Relaxed crystal structures

Co6AlSi (P4/mmm), relaxed in r2SCAN:
{"group": "P4/mmm", "cell": {"a": 3.954, "c": 5.614}, "sites": [["Co", "1a", 0, 0, 0], ["Co", "1d", 0.5, 0.5, 0.5], ["Co", "4i", 0, 0.5, 0.2419], ["Al", "1b", 0, 0, 0.5], ["Si", "1c", 0.5, 0.5, 0]]}

FeCo6Ga3 (R3m), relaxed in r2SCAN:
{"group": "R3m", "cell": {"a": 4.019, "c": 24.711}, "sites": [["Ga", "3a", 0, 0, 0], ["Co", "3a", 0, 0, 0.0989], ["Co", "3a", 0, 0, 0.1981], ["Co", "3a", 0, 0, 0.297], ["Fe", "3a", 0, 0, 0.3971], ["Co", "3a", 0, 0, 0.498], ["Ga", "3a", 0, 0, 0.5969], ["Co", "3a", 0, 0, 0.6982], ["Ga", "3a", 0, 0, 0.7962], ["Co", "3a", 0, 0, 0.8952]]}
